Relaxed point defects in CaTa4O11 (P6322)

Each is one defect in a periodic cell, named by the atoms that it adds and removes. Nearby atoms may have rearranged, and its site needn't be the most stable one. Unless it was free, the lattice is the bulk crystal's, which may come from another functional.

One interstitial Na atom (Ca14NaO154Ta56, charge +1), relaxed in r2SCAN:
225
Lattice="-6.2216 0 12.2868 -9.3324 -5.388 -12.2868 -3.1108 -16.1641 0" pbc="T T T"
O -11.856 -15.857 -10.369
O -11.431 -13.095 -10.369
O -10.936 -8.734 -10.359
O -11.011 -19.608 -10.325
Ca -12.443 -17.902 -9.214
Ta -12.441 -14.349 -9.214
Ca -9.328 -12.557 -9.215
Ta -9.333 -8.969 -9.215
Na -9.34 -5.389 -9.248
O -13.879 -19.606 -8.103
O -10.344 -18.487 -8.071
O -13.025 -15.857 -8.06
O -10.847 -14.111 -8.06
O -9.93 -10.443 -8.057
O -7.731 -8.737 -8.073
O -10.3 -7.6 -8.105
O -6.93 -5.116 -8.104
O -12.447 -17.958 -6.58
O -9.332 -12.56 -6.572
O -12.443 -7.188 -6.582
O -6.22 -7.181 -6.581
O -11.671 -9.431 -6.156
Ta -13.557 -19.608 -6.139
Ta -10.45 -18.089 -6.149
O -8.57 -17.494 -6.146
Ta -13.318 -16.157 -6.145
O -10.871 -16.16 -6.147
O -8.568 -14.834 -6.144
Ta -10.447 -14.223 -6.146
Ta -13.558 -12.702 -6.14
Ta -7.334 -12.705 -6.146
O -11.676 -12.094 -6.141
Ta -10.211 -10.771 -6.136
O -7.755 -10.772 -6.147
Ta -7.334 -8.842 -6.15
Ta -10.458 -7.321 -6.14
O -8.568 -6.71 -6.147
O -10.869 -5.391 -6.143
Ta -7.097 -5.394 -6.139
O -8.577 -4.067 -6.145
O -12.441 -14.361 -5.722
O -9.333 -8.97 -5.738
O -6.233 -3.594 -5.738
O -13.452 -19.224 -4.228
O -10.858 -18.21 -4.236
O -13.03 -16.459 -4.231
O -6.809 -16.461 -4.228
O -10.341 -13.819 -4.231
O -13.961 -12.817 -4.226
O -7.739 -12.818 -4.231
O -9.913 -11.059 -4.226
O -13.452 -8.436 -4.228
O -7.233 -8.438 -4.237
O -10.848 -7.423 -4.229
O -4.633 -7.431 -4.234
O -13.024 -5.682 -4.235
O -6.816 -5.683 -4.231
O -4.134 -3.059 -4.225
Ca -15.555 -19.764 -3.072
Ta -12.444 -17.958 -3.07
Ca -12.442 -14.365 -3.07
Ca -6.217 -14.369 -3.078
Ta -9.328 -12.57 -3.072
Ca -9.329 -8.978 -3.068
Ta -12.444 -7.18 -3.071
Ta -6.222 -7.188 -3.07
Ca -6.232 -3.593 -3.068
Ta -3.117 -1.8 -3.074
O -11.441 -19.218 -1.916
O -14.047 -18.208 -1.92
O -11.865 -16.459 -1.913
O -5.629 -16.46 -1.916
O -14.543 -13.821 -1.91
O -8.315 -13.835 -1.918
O -10.918 -12.82 -1.912
O -4.699 -12.82 -1.909
O -14.968 -11.056 -1.916
O -8.742 -11.071 -1.916
O -11.44 -8.441 -1.914
O -5.212 -8.445 -1.918
O -14.044 -7.417 -1.916
O -7.816 -7.432 -1.918
O -11.865 -5.681 -1.909
O -5.64 -5.681 -1.92
O -2.104 -3.05 -1.907
O -4.707 -2.038 -1.912
O -15.561 -19.759 -0.405
O -12.442 -14.367 -0.416
O -6.215 -14.374 -0.407
O -15.554 -8.969 -0.404
O -9.329 -8.982 -0.422
O -3.11 -8.976 -0.422
O -6.226 -3.594 -0.422
Ta -17.552 -19.61 -0.005
Ta -14.44 -18.097 -0.007
O -16.329 -17.502 0.013
O -10.1 -17.492 -0.002
O -14.025 -16.164 0.001
Ta -11.566 -16.165 0.005
O -7.783 -16.166 0.014
Ta -5.351 -16.172 -0.006
O -16.321 -14.832 0.001
O -10.095 -14.84 0.001
O -3.874 -14.834 0.002
Ta -14.439 -14.229 0.004
Ta -8.216 -14.234 -0.007
Ta -11.325 -12.71 0.004
Ta -5.1 -12.71 0.006
O -13.206 -12.094 0
O -6.981 -12.108 0
Ta -14.673 -10.774 -0.006
O -10.906 -10.775 0
Ta -8.447 -10.779 0
O -4.68 -10.777 0.004
Ta -2.233 -10.77 0.002
O -13.216 -9.43 0.015
O -6.985 -9.45 -0.002
Ta -11.321 -8.845 0.002
Ta -5.105 -8.844 0
Ta -14.429 -7.323 -0.003
Ta -8.215 -7.324 0
Ta -1.996 -7.316 0.001
O -10.102 -6.718 0.001
O -3.876 -6.709 -0.004
O -14.025 -5.39 0.004
Ta -11.565 -5.392 0.007
O -7.803 -5.389 -0.004
Ta -5.346 -5.39 -0.002
O -1.574 -5.381 0.004
O -10.106 -4.06 0.002
O -3.883 -4.053 0.005
Ta -8.221 -3.46 0
Ta -2 -3.456 0.007
Ta -5.111 -1.938 0.004
O -0.765 -1.315 0.004
O -12.452 -17.962 0.426
O -15.551 -12.563 0.428
O -9.325 -12.578 0.426
O -3.104 -12.57 0.437
O -12.445 -7.188 0.435
O -6.222 -7.185 0.414
O -3.115 -1.792 0.436
O -14.584 -18.506 1.914
O -11.863 -15.873 1.917
O -14.035 -14.113 1.916
O -7.789 -14.15 1.913
O -11.428 -13.113 1.917
O -5.208 -13.103 1.928
O -8.736 -10.49 1.917
O -14.956 -10.443 1.915
O -10.915 -8.738 1.916
O -4.702 -8.725 1.914
O -8.317 -7.726 1.914
O -11.854 -5.1 1.928
O -5.646 -5.097 1.913
O -7.828 -3.35 1.917
O -5.224 -2.339 1.919
O -5.508 -15.893 1.961
O -14.59 -7.596 1.963
Ta -15.564 -19.76 3.072
Ca -12.457 -17.963 3.072
Ta -12.442 -14.367 3.072
Ta -6.213 -14.372 3.071
Ca -9.321 -12.581 3.072
Ta -9.317 -8.988 3.072
Ca -12.394 -7.211 3.074
Ca -6.221 -7.183 3.073
Ta -6.238 -3.6 3.072
Ca -3.162 -1.824 3.073
O -13.029 -15.87 4.229
O -6.811 -15.876 4.215
O -10.846 -14.126 4.227
O -13.45 -13.106 4.227
O -7.192 -13.116 4.229
O -9.907 -10.489 4.227
O -7.73 -8.739 4.23
O -10.331 -7.728 4.226
O -4.12 -7.71 4.23
O -6.814 -5.099 4.231
O -10.876 -3.375 4.228
O -4.64 -3.352 4.227
O -7.241 -2.336 4.227
O -12.453 -17.965 5.716
O -9.323 -12.577 5.715
O -6.222 -7.182 5.73
Ta -13.324 -16.161 6.142
O -10.87 -16.167 6.145
Ta -7.101 -16.166 6.136
O -8.563 -14.842 6.139
Ta -10.447 -14.233 6.14
Ta -7.334 -12.708 6.15
O -11.671 -12.106 6.143
O -5.443 -12.119 6.128
Ta -10.207 -10.778 6.139
O -7.748 -10.781 6.148
O -5.454 -9.452 6.149
O -11.674 -9.448 6.137
Ta -7.335 -8.843 6.148
Ta -10.446 -7.325 6.141
O -8.57 -6.717 6.15
O -10.885 -5.39 6.129
Ta -7.105 -5.388 6.148
O -8.577 -4.066 6.146
Ta -10.454 -3.456 6.148
Ta -4.235 -3.452 6.142
Ta -7.343 -1.932 6.14
O -5.454 -1.333 6.139
O -4.644 -5.383 6.151
O -6.216 -14.372 6.55
O -12.443 -14.368 6.563
O -9.33 -8.984 6.565
O -6.228 -3.591 6.565
O -10.339 -13.828 8.057
O -7.734 -12.828 8.061
O -9.911 -11.073 8.057
O -7.229 -8.439 8.063
O -6.808 -5.677 8.063
O -7.751 -2.052 8.055
Ta -9.334 -12.572 9.213
Ca -9.329 -8.979 9.215
Ta -6.221 -7.181 9.217
Ca -6.228 -3.587 9.212
O -8.327 -13.841 10.371
O -8.744 -11.075 10.374
O -7.813 -7.422 10.374

One interstitial Na atom (Ca14NaO154Ta56, atomic moments summing to 0.8 μB), relaxed in r2SCAN:
225
Lattice="-6.2216 0 12.2868 -9.3324 -5.388 -12.2868 -3.1108 -16.1641 0" pbc="T T T"
O -11.856 -15.854 -10.369
O -11.43 -13.091 -10.367
O -10.937 -8.731 -10.359
O -11.015 -19.609 -10.321
Ca -12.441 -17.902 -9.214
Ta -12.441 -14.347 -9.215
Ca -9.326 -12.55 -9.213
Ta -9.332 -8.958 -9.215
Na -9.332 -5.377 -9.241
O -13.874 -19.605 -8.107
O -10.345 -18.485 -8.068
O -13.024 -15.854 -8.059
O -10.845 -14.108 -8.06
O -9.927 -10.444 -8.055
O -7.729 -8.734 -8.069
O -10.299 -7.597 -8.105
O -6.935 -5.117 -8.105
O -12.446 -17.952 -6.579
O -9.331 -12.558 -6.571
O -12.444 -7.187 -6.582
O -6.217 -7.18 -6.58
O -11.674 -9.434 -6.154
Ta -13.556 -19.604 -6.139
Ta -10.449 -18.086 -6.149
O -8.57 -17.488 -6.145
Ta -13.318 -16.155 -6.143
O -10.87 -16.155 -6.145
O -8.568 -14.83 -6.143
Ta -10.447 -14.22 -6.146
Ta -13.559 -12.699 -6.139
Ta -7.334 -12.701 -6.146
O -11.675 -12.093 -6.141
Ta -10.211 -10.767 -6.14
O -7.753 -10.769 -6.144
Ta -7.334 -8.837 -6.148
Ta -10.457 -7.317 -6.138
O -8.564 -6.711 -6.143
O -10.869 -5.388 -6.143
Ta -7.095 -5.391 -6.139
O -8.576 -4.063 -6.142
O -12.441 -14.358 -5.721
O -9.331 -8.97 -5.735
O -6.231 -3.59 -5.738
O -13.454 -19.224 -4.222
O -10.857 -18.206 -4.234
O -13.029 -16.454 -4.23
O -6.812 -16.457 -4.229
O -10.342 -13.818 -4.229
O -13.959 -12.815 -4.224
O -7.738 -12.816 -4.23
O -9.913 -11.057 -4.225
O -13.453 -8.441 -4.229
O -7.231 -8.44 -4.233
O -10.848 -7.423 -4.224
O -4.63 -7.433 -4.231
O -13.028 -5.677 -4.232
O -6.817 -5.68 -4.221
O -4.134 -3.059 -4.224
Ca -15.557 -19.763 -3.071
Ta -12.446 -17.959 -3.07
Ca -12.442 -14.365 -3.069
Ca -6.216 -14.368 -3.077
Ta -9.328 -12.567 -3.071
Ca -9.331 -8.972 -3.068
Ta -12.445 -7.177 -3.07
Ta -6.225 -7.181 -3.07
Ca -6.231 -3.592 -3.069
Ta -3.116 -1.797 -3.072
O -11.441 -19.218 -1.915
O -14.048 -18.205 -1.917
O -11.865 -16.455 -1.913
O -5.629 -16.456 -1.924
O -14.543 -13.82 -1.91
O -8.317 -13.834 -1.92
O -10.92 -12.817 -1.913
O -4.702 -12.816 -1.912
O -14.966 -11.055 -1.916
O -8.741 -11.069 -1.915
O -11.436 -8.443 -1.911
O -5.21 -8.443 -1.916
O -14.044 -7.418 -1.92
O -7.817 -7.428 -1.918
O -11.859 -5.678 -1.91
O -5.634 -5.677 -1.917
O -2.104 -3.052 -1.91
O -4.71 -2.039 -1.913
O -15.56 -19.756 -0.402
O -12.442 -14.364 -0.416
O -6.217 -14.369 -0.41
O -15.554 -8.969 -0.404
O -9.327 -8.982 -0.419
O -3.108 -8.972 -0.42
O -6.226 -3.591 -0.42
Ta -17.549 -19.606 -0.003
Ta -14.439 -18.095 -0.002
O -16.329 -17.496 0.012
O -10.102 -17.489 -0.001
O -14.026 -16.161 0.003
Ta -11.566 -16.163 0.004
O -7.791 -16.164 0.01
Ta -5.348 -16.169 -0.007
O -16.32 -14.828 0.002
O -10.097 -14.836 0.002
O -3.876 -14.829 -0.001
Ta -14.437 -14.226 0.005
Ta -8.215 -14.232 -0.005
Ta -11.324 -12.708 0.004
Ta -5.1 -12.709 0.005
O -13.205 -12.094 0.001
O -6.981 -12.104 -0.002
Ta -14.672 -10.77 -0.002
O -10.904 -10.775 0.001
Ta -8.446 -10.777 0.002
O -4.68 -10.774 0.003
Ta -2.232 -10.768 0.001
O -13.211 -9.435 0.014
O -6.983 -9.449 0.001
Ta -11.32 -8.843 0.001
Ta -5.104 -8.841 -0.001
Ta -14.426 -7.319 -0.004
Ta -8.214 -7.322 0.001
Ta -1.994 -7.312 0.002
O -10.099 -6.717 0.003
O -3.874 -6.706 -0.002
O -14.024 -5.388 0.001
Ta -11.564 -5.391 0.008
O -7.8 -5.386 -0.003
Ta -5.345 -5.386 0
O -1.575 -5.378 0.002
O -10.105 -4.057 0.002
O -3.881 -4.051 0.005
Ta -8.221 -3.458 0.001
Ta -1.999 -3.45 0.007
Ta -5.111 -1.935 0.003
O -0.769 -1.318 0.003
O -12.452 -17.96 0.428
O -15.551 -12.56 0.428
O -9.325 -12.576 0.426
O -3.104 -12.566 0.436
O -12.442 -7.189 0.437
O -6.219 -7.182 0.416
O -3.118 -1.791 0.435
O -14.584 -18.501 1.915
O -11.863 -15.871 1.918
O -14.035 -14.109 1.918
O -7.79 -14.148 1.911
O -11.427 -13.109 1.918
O -5.207 -13.099 1.926
O -8.735 -10.491 1.919
O -14.957 -10.444 1.914
O -10.914 -8.737 1.918
O -4.701 -8.722 1.915
O -8.315 -7.722 1.92
O -11.853 -5.098 1.929
O -5.644 -5.095 1.916
O -7.83 -3.349 1.92
O -5.223 -2.336 1.919
O -5.507 -15.892 1.961
O -14.589 -7.594 1.966
Ta -15.567 -19.761 3.074
Ca -12.458 -17.963 3.074
Ta -12.44 -14.365 3.073
Ta -6.208 -14.372 3.072
Ca -9.318 -12.58 3.072
Ta -9.316 -8.984 3.072
Ca -12.393 -7.207 3.074
Ca -6.22 -7.18 3.073
Ta -6.237 -3.596 3.073
Ca -3.16 -1.82 3.073
O -13.031 -15.867 4.228
O -6.811 -15.874 4.213
O -10.845 -14.124 4.224
O -13.45 -13.103 4.227
O -7.192 -13.112 4.228
O -9.906 -10.486 4.228
O -7.726 -8.736 4.231
O -10.33 -7.726 4.228
O -4.119 -7.707 4.23
O -6.813 -5.099 4.23
O -10.873 -3.375 4.231
O -4.64 -3.351 4.227
O -7.241 -2.332 4.226
O -12.453 -17.961 5.715
O -9.323 -12.572 5.714
O -6.221 -7.18 5.731
Ta -13.323 -16.159 6.143
O -10.872 -16.163 6.145
Ta -7.099 -16.164 6.137
O -8.563 -14.838 6.14
Ta -10.446 -14.229 6.142
Ta -7.334 -12.706 6.146
O -11.672 -12.103 6.143
O -5.444 -12.112 6.129
Ta -10.208 -10.774 6.141
O -7.747 -10.776 6.148
O -11.674 -9.446 6.14
Ta -7.335 -8.84 6.149
Ta -10.446 -7.321 6.144
O -10.88 -5.389 6.134
Ta -7.105 -5.384 6.147
O -8.575 -4.064 6.146
Ta -10.453 -3.451 6.149
Ta -4.233 -3.448 6.145
Ta -7.341 -1.928 6.14
O -5.454 -1.331 6.14
O -5.453 -9.448 6.151
O -8.567 -6.715 6.151
O -4.644 -5.382 6.152
O -6.216 -14.367 6.548
O -12.443 -14.364 6.563
O -9.328 -8.981 6.565
O -6.228 -3.589 6.564
O -10.339 -13.829 8.058
O -7.731 -12.825 8.059
O -9.909 -11.069 8.056
O -7.229 -8.437 8.065
O -6.807 -5.675 8.064
O -7.75 -2.048 8.055
Ta -9.331 -12.574 9.214
Ca -9.331 -8.978 9.216
Ta -6.22 -7.177 9.218
Ca -6.226 -3.582 9.213
O -8.328 -13.839 10.365
O -8.745 -11.067 10.374
O -7.813 -7.419 10.373

One interstitial Mg atom (Ca14MgO154Ta56, charge +2), relaxed in r2SCAN:
225
Lattice="-6.2216 0 12.2868 -9.3324 -5.388 -12.2868 -3.1108 -16.1641 0" pbc="T T T"
Mg -9.332 -5.385 -10.499
O -11.863 -15.863 -10.365
O -11.428 -13.104 -10.367
O -10.931 -8.718 -10.362
O -11.167 -19.81 -10.272
O -8.461 -7.359 -10.273
Ca -12.459 -17.921 -9.186
Ta -12.44 -14.353 -9.203
Ca -9.328 -12.544 -9.207
Ta -9.327 -8.933 -9.201
O -13.908 -19.531 -8.06
O -10.361 -18.481 -8.087
O -10.843 -14.111 -8.058
O -9.922 -10.415 -8.06
O -7.715 -8.72 -8.091
O -10.342 -7.66 -8.063
O -6.848 -5.12 -8.06
O -13.027 -15.853 -8.048
O -12.442 -17.952 -6.561
O -9.329 -12.555 -6.584
O -12.443 -7.184 -6.564
O -6.214 -7.183 -6.566
O -8.57 -17.489 -6.155
O -7.748 -10.766 -6.155
Ta -13.549 -19.612 -6.127
Ta -10.451 -18.091 -6.146
O -14.777 -17.496 -6.13
Ta -13.316 -16.153 -6.132
O -10.867 -16.157 -6.138
O -8.564 -14.828 -6.139
Ta -10.443 -14.222 -6.145
Ta -13.554 -12.7 -6.135
Ta -7.332 -12.7 -6.148
O -11.672 -12.09 -6.142
Ta -10.208 -10.766 -6.137
O -11.67 -9.432 -6.13
Ta -7.331 -8.836 -6.149
Ta -10.447 -7.313 -6.141
O -8.56 -6.714 -6.141
O -10.864 -5.386 -6.139
Ta -7.096 -5.391 -6.126
O -8.562 -4.055 -6.134
O -12.437 -14.357 -5.714
O -9.325 -8.968 -5.728
O -6.226 -3.587 -5.729
O -13.449 -19.218 -4.217
O -10.855 -18.201 -4.231
O -13.021 -16.451 -4.217
O -6.812 -16.466 -4.223
O -10.339 -13.81 -4.228
O -13.96 -12.818 -4.219
O -7.735 -12.81 -4.231
O -9.905 -11.059 -4.225
O -13.449 -8.435 -4.214
O -7.219 -8.443 -4.238
O -10.839 -7.419 -4.215
O -4.624 -7.434 -4.225
O -13.013 -5.678 -4.243
O -6.805 -5.681 -4.219
O -4.127 -3.069 -4.227
Ca -15.545 -19.769 -3.097
Ta -12.439 -17.952 -3.065
Ca -12.438 -14.36 -3.066
Ca -6.211 -14.356 -3.108
Ta -9.324 -12.568 -3.073
Ca -9.323 -8.982 -3.065
Ta -12.423 -7.174 -3.09
Ta -6.213 -7.19 -3.068
Ca -6.229 -3.593 -3.065
Ta -3.119 -1.821 -3.099
O -11.433 -19.206 -1.904
O -14.048 -18.215 -1.91
O -11.871 -16.458 -1.894
O -5.568 -16.453 -1.946
O -14.535 -13.805 -1.895
O -8.297 -13.832 -1.915
O -10.904 -12.829 -1.896
O -4.681 -12.829 -1.9
O -8.745 -11.073 -1.904
O -14.973 -11.041 -1.91
O -11.457 -8.435 -1.905
O -5.202 -8.44 -1.911
O -14.076 -7.368 -1.939
O -7.809 -7.441 -1.916
O -11.883 -5.683 -1.896
O -5.635 -5.681 -1.915
O -2.096 -3.028 -1.894
O -4.689 -2.028 -1.905
O -15.556 -19.771 -0.401
O -12.439 -14.365 -0.394
O -6.199 -14.364 -0.405
O -15.563 -8.959 -0.395
O -9.323 -8.981 -0.423
O -3.106 -8.972 -0.421
O -6.223 -3.594 -0.422
Ta -17.52 -19.547 -0.067
Ta -5.411 -16.176 -0.069
Ta -14.389 -7.372 -0.06
Ta -14.426 -18.102 -0.003
O -16.359 -17.558 0.011
O -10.08 -17.481 0.009
O -14.046 -16.174 0.009
Ta -11.549 -16.161 0.016
O -7.717 -16.164 0.009
O -16.317 -14.852 0.009
O -10.069 -14.853 0.008
Ta -14.44 -14.238 0.011
Ta -8.21 -14.217 -0.007
Ta -11.329 -12.698 0.011
Ta -5.093 -12.702 0.015
O -13.202 -12.068 0.003
O -6.978 -12.115 0.007
Ta -14.682 -10.777 -0.007
O -10.921 -10.765 0.008
Ta -8.438 -10.776 0.007
O -4.66 -10.778 0.007
Ta -2.24 -10.761 0.011
O -6.973 -9.46 0.003
O -13.245 -9.376 0.017
Ta -11.308 -8.838 0.01
Ta -5.099 -8.84 0.005
Ta -8.208 -7.325 -0.001
Ta -1.995 -7.312 0.009
O -10.107 -6.732 0.002
O -3.868 -6.698 0.002
Ta -11.553 -5.395 0.019
O -7.81 -5.391 -0.004
Ta -5.345 -5.39 -0.001
O -1.567 -5.378 0.01
O -10.105 -4.057 0.009
O -3.886 -4.039 0.01
Ta -8.217 -3.461 0.008
Ta -2.006 -3.458 0.018
Ta -5.108 -1.947 0.01
O -3.854 -14.85 0.057
O -14.053 -5.39 0.064
O -0.75 -1.28 0.063
O -12.446 -17.962 0.447
O -15.55 -12.561 0.445
O -9.322 -12.574 0.445
O -3.091 -12.574 0.449
O -12.452 -7.191 0.447
O -6.218 -7.184 0.411
O -3.111 -1.779 0.446
O -14.641 -18.522 1.91
O -11.863 -15.875 1.921
O -7.74 -14.189 1.908
O -14.034 -14.107 1.919
O -11.423 -13.112 1.919
O -5.195 -13.104 1.924
O -8.739 -10.483 1.917
O -14.94 -10.385 1.911
O -10.913 -8.722 1.919
O -4.697 -8.72 1.915
O -8.31 -7.726 1.912
O -11.863 -5.105 1.923
O -5.644 -5.097 1.913
O -7.815 -3.347 1.917
O -5.208 -2.341 1.921
O -5.252 -15.924 2.01
Ta -15.602 -19.778 3.085
Ca -12.464 -17.967 3.076
Ta -12.444 -14.364 3.075
Ta -6.174 -14.387 3.085
Ca -9.306 -12.586 3.073
Ta -9.314 -8.977 3.075
Ca -12.402 -7.182 3.101
Ca -6.214 -7.182 3.082
Ta -6.224 -3.601 3.077
Ca -3.127 -1.826 3.095
O -13.031 -15.866 4.229
O -6.801 -15.893 4.196
O -10.843 -14.126 4.223
O -13.446 -13.104 4.227
O -7.169 -13.131 4.224
O -9.908 -10.488 4.22
O -7.728 -8.734 4.233
O -10.322 -7.724 4.232
O -4.117 -7.712 4.235
O -6.803 -5.097 4.233
O -10.897 -3.383 4.219
O -4.632 -3.358 4.236
O -7.235 -2.333 4.222
O -12.453 -17.966 5.7
O -9.317 -12.576 5.7
O -6.218 -7.181 5.731
Ta -13.325 -16.161 6.14
O -10.871 -16.167 6.148
Ta -7.098 -16.165 6.13
O -8.563 -14.842 6.13
Ta -10.445 -14.233 6.131
Ta -7.328 -12.707 6.147
O -11.666 -12.104 6.137
Ta -10.206 -10.774 6.123
O -7.748 -10.777 6.143
O -11.667 -9.446 6.132
Ta -7.331 -8.841 6.15
Ta -10.441 -7.326 6.148
O -10.875 -5.389 6.147
Ta -7.103 -5.388 6.148
O -8.573 -4.064 6.131
Ta -10.453 -3.46 6.132
Ta -7.339 -1.931 6.129
O -5.453 -1.331 6.144
O -5.452 -9.448 6.156
O -8.564 -6.717 6.153
O -4.64 -5.382 6.158
Ta -4.23 -3.452 6.151
O -12.441 -14.367 6.565
O -6.217 -14.372 6.558
O -9.325 -8.986 6.57
O -6.225 -3.59 6.57
O -10.346 -13.813 8.046
O -7.756 -2.07 8.045
O -7.734 -12.821 8.061
O -9.917 -11.067 8.058
O -7.227 -8.433 8.069
O -6.808 -5.676 8.066
Ta -9.347 -12.552 9.188
Ca -9.324 -8.974 9.219
Ta -6.219 -7.179 9.216
Ca -6.237 -3.588 9.187
O -8.346 -13.889 10.343
O -8.737 -11.089 10.382
O -7.801 -7.425 10.387

One interstitial H atom (Ca6HO66Ta24, charge -1), loosely relaxed in r2SCAN:
97
Lattice="9.3324 5.388 0 0 10.7761 0 0 0 12.2868" pbc="T T T"
Ta 1.145 1.998 0.007
Ta 4.272 3.45 0.003
O 4.55 5.396 0.033
Ta 7.188 5.389 0.01
O 8.633 6.712 0.025
Ta 4.251 7.372 0.041
Ta 1.16 8.809 0.038
O 5.387 12.181 0.007
Ta 7.321 12.672 0.001
O 2.337 3.913 0.157
O 2.326 6.934 0.249
O 9.317 9.06 0.339
O 6.264 14.391 0.426
O 3.127 9.033 0.513
O 1.506 2.022 1.937
O 4.149 3.056 1.94
O 0.684 5.709 1.872
O 6.852 5.674 1.924
O 7.243 8.446 1.901
O 3.735 11.105 1.933
O 7.74 12.78 1.907
O 4.649 7.428 1.961
O 0.956 8.549 1.98
Ca 0.034 3.635 2.986
Ta 0.056 7.121 2.994
Ta 3.123 1.811 3.073
Ta 6.248 7.182 3.064
Ca 3.112 8.992 3.074
Ca 6.258 14.35 3.071
O 2.105 3.068 4.235
O 5.652 5.67 4.223
O 1.614 7.392 4.214
O 7.845 7.432 4.211
O 5.234 8.441 4.231
O 8.754 11.034 4.196
O 2.536 11.075 4.237
O 4.708 12.812 4.247
O 8.325 13.789 4.226
O 3.116 8.966 5.708
O 9.327 8.962 5.738
O 6.221 14.36 5.731
O 0.772 1.302 6.147
O 1.586 5.38 6.141
Ta 5.342 5.38 6.133
O 7.819 5.368 6.109
O 3.876 6.705 6.14
Ta 1.987 7.318 6.127
Ta 8.228 7.29 6.117
Ta 5.107 8.83 6.14
O 0.791 9.414 6.135
O 6.968 9.449 6.119
Ta 2.253 10.766 6.147
Ta 8.438 10.762 6.106
O 6.97 12.085 6.132
Ta 8.23 14.209 6.099
Ta 1.988 3.458 6.151
O 3.884 4.045 6.16
O 4.655 10.769 6.165
Ta 5.099 12.71 6.157
O 6.226 7.168 6.531
O 9.327 12.547 6.542
O 3.105 1.796 6.586
O 8.278 7.676 8.04
O 8.715 10.448 8.009
O 7.82 14.111 8.044
O 1.562 3.349 8.062
O 5.656 5.096 8.052
O 2.093 7.713 8.054
O 4.703 8.705 8.062
O 2.516 10.469 8.068
O 5.218 13.104 8.075
Ca 3.103 1.811 9.223
Ca 6.18 7.148 9.23
Ta 9.257 8.942 9.188
Ta 3.107 8.961 9.223
Ca 9.316 12.562 9.199
Ta 6.244 14.372 9.213
O 0.263 5.082 10.343
O 7.654 8.649 10.346
O 0.986 2.36 10.359
O 4.638 3.388 10.363
O 6.835 5.093 10.383
O 4.092 7.702 10.397
O 1.525 8.733 10.388
O 3.728 10.467 10.351
O 7.233 13.106 10.371
H 2.323 5.553 10.851
O 3.117 1.819 11.789
O 6.242 7.149 11.909
O 0.004 7.151 11.88
Ta 1.092 5.405 12.07
Ta 7.313 8.863 12.263
O 5.378 9.374 12.271
O 1.655 10.796 12.278
Ta 3.921 10.801 12.279
O 7.523 10.774 12.26
O 8.64 14.864 12.276

One interstitial H atom (Ca6HO66Ta24, atomic moments summing to 0.5 μB), relaxed in r2SCAN:
97
Lattice="9.3324 5.388 0 0 10.7761 0 0 0 12.2868" pbc="T T T"
Ta 1.106 1.926 0.014
Ta 4.229 3.45 0.01
O 2.346 4.068 0.004
Ta 0.888 5.382 0.01
O 4.64 5.387 0.012
Ta 7.101 5.378 0.013
O 8.561 6.715 0.017
Ta 4.231 7.326 0.013
Ta 1.11 8.822 0.01
Ta 7.326 8.836 0.012
O 5.426 9.426 0.016
O 1.556 10.771 0.016
Ta 3.957 10.772 0.014
O 7.709 10.767 0.018
O 5.425 12.112 0.017
Ta 7.317 12.686 0.012
O 8.576 14.847 0.009
O 3.099 8.974 0.448
O 9.322 8.983 0.432
O 6.221 14.365 0.433
O 1.509 2.044 1.928
O 4.11 3.061 1.93
O 0.579 5.677 1.926
O 6.808 5.675 1.931
O 4.617 7.417 1.933
O 0.998 8.436 1.929
O 7.22 8.438 1.93
O 3.692 11.073 1.935
O 7.728 12.812 1.927
Ta 3.106 1.8 3.085
Ca 6.218 3.589 3.082
Ta 6.214 7.177 3.083
Ca 3.105 8.979 3.081
Ca 9.325 8.976 3.079
Ta 9.323 12.565 3.083
O 2.093 3.056 4.243
O 5.629 5.674 4.241
O 1.587 7.418 4.236
O 7.811 7.42 4.239
O 5.208 8.44 4.238
O 2.516 11.071 4.238
O 8.738 11.062 4.24
O 4.7 12.815 4.239
O 8.314 13.825 4.24
O 6.215 3.588 5.738
O 3.105 8.977 5.727
O 9.325 8.973 5.739
O 0.77 9.429 6.149
O 0.755 1.312 6.157
Ta 1.991 3.463 6.158
O 3.877 4.051 6.16
O 1.565 5.388 6.159
Ta 5.338 5.388 6.158
O 7.789 5.382 6.156
O 3.867 6.709 6.158
Ta 1.987 7.328 6.153
Ta 8.211 7.317 6.153
Ta 5.102 8.846 6.153
O 6.984 9.441 6.155
Ta 2.231 10.776 6.153
O 4.67 10.776 6.154
Ta 8.45 10.774 6.158
O 6.978 12.096 6.16
Ta 5.097 12.713 6.157
Ta 8.213 14.229 6.155
O 3.103 1.795 6.574
O 6.216 7.18 6.573
O 9.325 12.566 6.573
O 1.584 3.344 8.073
O 5.634 5.091 8.073
O 2.094 7.73 8.068
O 8.313 7.715 8.073
O 4.697 8.736 8.067
O 2.517 10.486 8.072
O 8.742 10.478 8.074
O 5.208 13.107 8.073
O 7.818 14.121 8.075
Ca 3.104 1.803 9.226
Ca 6.21 7.178 9.221
Ta 3.105 8.986 9.223
Ta 9.318 8.969 9.227
Ca 9.33 12.564 9.232
Ta 6.223 14.364 9.226
H 3.05 5.567 9.528
O 0.995 2.327 10.383
O 4.631 3.339 10.384
O 0.558 5.087 10.394
O 6.805 5.091 10.384
O 4.129 7.743 10.386
O 1.514 8.729 10.381
O 7.722 8.727 10.383
O 3.686 10.49 10.381
O 7.224 13.099 10.385
O 3.099 1.802 11.878
O 6.222 7.176 11.887
O 9.318 12.562 11.884
O 2.333 6.73 12.272
